Relaxed structures: KAgBr2

One point defect at a time was put into KAgBr2: Ag-on-K antisite; Br vacancy; Ag vacancy. The perfect cell has 36 atoms. Its lattice was held, and the atoms relaxed.

A neutral Ag-on-K antisite in KAgBr2 (P-3m1), 36-atom cell, relaxed in PBEsol (ABINIT):
{"group": "R-3m", "cell": {"a": 12.71, "c": 21.705}, "sites": [["Ag", "3a", 0, 0, 0], ["Ag", "3b", 0, 0, 0.5], ["Ag", "6c", 0, 0, 0.1645], ["Ag", "18g", 0, 0.3358, 0.5], ["Br", "18h", 0.1047, 0.2094, 0.0899], ["Br", "18h", 0.1074, 0.5537, 0.0994], ["Br", "18h", 0.1106, 0.2212, 0.765], ["K", "6c", 0, 0, 0.334], ["K", "18f", 0, 0.33, 0]]}

A neutral Br vacancy in KAgBr2 (P-3m1), 36-atom cell, relaxed in PBEsol (ABINIT):
{"group": "R3m", "cell": {"a": 12.71, "c": 21.705}, "sites": [["Ag", "9b", 0.1032, 0.5516, 0.3865], ["Ag", "9b", 0.1108, 0.2216, 0.0559], ["Ag", "9b", 0.1109, 0.2218, 0.389], ["Br", "3a", 0, 0, 0.1256], ["Br", "3a", 0, 0, 0.4585], ["Br", "9b", 0.2175, 0.1087, 0.9836], ["Br", "9b", 0.2186, 0.1093, 0.656], ["Br", "9b", 0.2219, 0.4437, 0.9863], ["Br", "18c", 0, 0.3326, 0.7919], ["K", "9b", 0.1084, 0.5542, 0.5545], ["K", "9b", 0.11, 0.555, 0.8898], ["K", "9b", 0.1105, 0.221, 0.556]]}

A neutral Ag vacancy in KAgBr2 (P-3m1), 36-atom cell, relaxed in PBEsol (ABINIT):
{"group": "R-3m", "cell": {"a": 12.71, "c": 21.705}, "sites": [["Ag", "6c", 0, 0, 0.1687], ["Ag", "18g", 0, 0.3318, 0.5], ["Br", "18h", 0.0936, 0.5468, 0.0972], ["Br", "18h", 0.1097, 0.2193, 0.0966], ["Br", "18h", 0.1109, 0.2218, 0.7648], ["K", "3a", 0, 0, 0], ["K", "6c", 0, 0, 0.345], ["K", "18f", 0, 0.3322, 0]]}
